Relaxed point defects in B3AsP2 (Cmc21)

Each is one defect in a periodic cell, named by the atoms that it adds and removes. Nearby atoms may have rearranged, and its site needn't be the most stable one. Unless it was free, the lattice is the bulk crystal's, which may come from another functional.

One interstitial H atom (As12B36HP24, charge +1), relaxed in HSE06:
73
Lattice="-9.7417 0 0 -4.8709 -8.437 0 0 0 10.7722" pbc="T T T"
B -9.74 -4.605 0.039
B -4.839 -1.774 0.041
H -5.481 -8.12 0.647
As -9.735 -6.57 0.669
P -12.953 -6.534 0.666
P -6.56 -6.443 0.65
P -11.39 -3.769 0.656
P -8.113 -3.725 0.666
As -4.854 -3.737 0.671
As -9.701 -1.204 0.729
P -6.475 -0.911 0.66
P -3.205 -0.905 0.66
B -12.922 -6.527 2.649
B -6.557 -6.506 2.642
B -11.431 -3.72 2.647
B -6.549 -0.895 2.648
B -3.169 -0.894 2.648
B -9.735 -6.635 2.739
B -4.861 -3.817 2.741
B -8.048 -3.712 2.656
B -9.725 -1.048 2.783
P -11.368 -7.506 3.349
P -8.094 -7.497 3.346
As -4.866 -7.487 3.346
As -9.736 -4.67 3.365
P -6.493 -4.686 3.353
P -3.229 -4.694 3.351
P -8.074 -1.888 3.371
P -1.636 -1.897 3.364
As -4.856 -1.85 3.365
B -11.418 -7.527 5.336
B -8.042 -7.528 5.334
B -6.545 -4.71 5.339
B -3.174 -4.72 5.337
B -1.679 -1.908 5.348
B -4.868 -7.421 5.427
B -9.735 -4.604 5.433
B -8.035 -1.907 5.352
B -4.859 -1.788 5.434
P -12.972 -6.548 6.032
P -6.506 -6.544 6.031
P -11.375 -3.742 6.039
P -8.099 -3.735 6.038
P -6.496 -0.921 6.04
P -3.225 -0.917 6.041
As -9.733 -6.571 6.051
As -4.86 -3.755 6.052
As -9.734 -0.951 6.056
B -12.922 -6.522 8.023
B -6.565 -6.509 8.019
B -11.426 -3.714 8.025
B -8.053 -3.709 8.022
B -6.546 -0.889 8.025
B -3.175 -0.893 8.03
B -9.737 -6.632 8.121
B -4.861 -3.814 8.12
B -9.736 -1.014 8.134
P -11.371 -7.502 8.727
P -8.097 -7.495 8.725
As -4.878 -7.471 8.716
As -9.736 -4.665 8.741
P -6.5 -4.676 8.715
P -3.226 -4.69 8.725
P -8.084 -1.874 8.711
P -1.629 -1.89 8.724
As -4.857 -1.847 8.744
B -11.418 -7.526 10.713
B -8.037 -7.511 10.71
B -4.874 -7.236 10.75
B -3.184 -4.722 10.712
B -6.547 -4.646 10.697
B -7.981 -1.899 10.686
B -1.696 -1.95 10.709

One interstitial H atom (As12B36HP24, atomic moments summing to 0.6 μB), relaxed in HSE06:
73
Lattice="-9.7417 0 0 -4.8709 -8.437 0 0 0 10.7722" pbc="T T T"
B -9.738 -4.606 0.044
B -4.869 -1.807 0.043
P -3.237 -0.93 0.648
As -9.741 -6.577 0.669
P -12.921 -6.524 0.674
P -6.557 -6.537 0.671
As -4.871 -3.774 0.671
P -11.36 -3.719 0.656
P -8.118 -3.72 0.652
As -9.741 -0.943 0.655
P -6.506 -0.935 0.651
B -11.428 -3.714 2.642
B -8.059 -3.715 2.64
B -6.56 -0.909 2.639
B -3.185 -0.908 2.637
B -9.742 -6.645 2.739
B -12.916 -6.532 2.651
B -6.569 -6.533 2.651
B -4.871 -3.835 2.738
B -9.741 -1.017 2.728
P -11.373 -7.521 3.347
P -8.105 -7.515 3.349
P -6.509 -4.702 3.343
P -3.229 -4.696 3.347
P -8.102 -1.884 3.341
P -1.636 -1.889 3.339
As -4.868 -7.485 3.353
As -9.74 -4.675 3.361
As -4.868 -1.867 3.358
B -11.422 -7.547 5.332
B -8.054 -7.546 5.334
B -6.557 -4.731 5.331
B -3.178 -4.73 5.333
B -8.047 -1.921 5.329
B -1.688 -1.92 5.328
B -4.869 -7.43 5.426
B -9.74 -4.619 5.431
B -4.869 -1.808 5.43
P -12.971 -6.559 6.028
P -6.513 -6.565 6.03
P -11.381 -3.754 6.039
P -8.104 -3.749 6.036
As -9.743 -0.972 6.038
P -6.508 -0.942 6.037
P -3.236 -0.936 6.035
As -9.743 -6.588 6.055
As -4.872 -3.778 6.056
B -12.928 -6.554 8.014
B -6.566 -6.55 8.017
B -11.441 -3.739 8.029
B -8.052 -3.737 8.025
B -6.563 -0.918 8.026
B -3.187 -0.917 8.024
B -9.745 -6.654 8.125
B -4.874 -3.846 8.13
B -9.747 -1.075 8.102
P -11.379 -7.527 8.729
P -8.105 -7.522 8.731
As -4.873 -7.546 8.673
As -9.742 -4.684 8.745
P -6.506 -4.723 8.736
P -3.239 -4.721 8.743
P -8.1 -1.904 8.726
As -4.87 -1.876 8.744
P -1.643 -1.912 8.724
H -4.835 -6.026 10.094
B -11.417 -7.541 10.72
B -8.06 -7.543 10.721
B -4.87 -7.174 10.711
B -6.585 -4.71 10.733
B -3.148 -4.705 10.736
B -8.053 -1.899 10.714
B -1.68 -1.897 10.712

One interstitial H atom (As12B36HP24, charge -1), loosely relaxed in HSE06:
73
Lattice="-9.7417 0 0 -4.8709 -8.437 0 0 0 10.7722" pbc="T T T"
B -9.74 -4.616 0.052
B -4.873 -1.802 0.058
P -12.932 -6.51 0.649
P -6.542 -6.528 0.649
As -9.736 -6.593 0.663
As -4.87 -3.772 0.668
P -11.36 -3.718 0.658
P -8.125 -3.723 0.658
As -9.757 -0.921 0.684
P -6.526 -0.944 0.652
P -3.225 -0.943 0.651
B -12.929 -6.551 2.634
B -6.555 -6.55 2.635
B -11.432 -3.731 2.644
B -8.057 -3.733 2.643
B -6.569 -0.921 2.642
B -3.181 -0.924 2.641
B -9.74 -6.66 2.735
B -4.871 -3.841 2.738
B -9.743 -1.073 2.74
P -11.377 -7.53 3.341
P -8.098 -7.527 3.341
As -4.869 -7.524 3.346
P -6.503 -4.719 3.341
P -3.233 -4.715 3.342
As -9.741 -4.69 3.362
P -8.106 -1.908 3.353
As -4.872 -1.874 3.362
P -1.633 -1.912 3.353
B -11.424 -7.553 5.329
B -8.049 -7.556 5.33
B -6.555 -4.738 5.33
B -3.177 -4.739 5.33
B -8.046 -1.935 5.337
B -1.69 -1.932 5.337
B -4.869 -7.437 5.422
B -9.741 -4.627 5.433
B -4.871 -1.814 5.436
P -12.972 -6.565 6.027
P -6.513 -6.57 6.03
P -11.382 -3.761 6.045
P -8.104 -3.759 6.044
As -9.742 -0.98 6.047
P -6.512 -0.949 6.045
P -3.234 -0.945 6.044
As -9.741 -6.598 6.054
As -4.87 -3.784 6.063
B -12.925 -6.55 8.006
B -6.561 -6.549 8.011
B -11.439 -3.737 8.033
B -8.05 -3.743 8.033
B -6.567 -0.924 8.037
B -3.183 -0.925 8.036
B -9.74 -6.663 8.127
B -4.872 -3.844 8.14
B -9.746 -1.067 8.113
P -11.379 -7.53 8.73
P -8.097 -7.528 8.732
As -4.867 -7.536 8.679
As -9.742 -4.691 8.75
P -8.107 -1.909 8.747
P -1.633 -1.914 8.744
P -6.505 -4.723 8.75
P -3.236 -4.72 8.753
As -4.871 -1.875 8.757
H -4.839 -5.775 9.976
B -4.86 -6.887 10.567
B -8.043 -7.553 10.722
B -11.424 -7.546 10.722
B -6.61 -4.694 10.746
B -3.131 -4.693 10.741
B -8.084 -1.913 10.741
B -1.663 -1.921 10.738
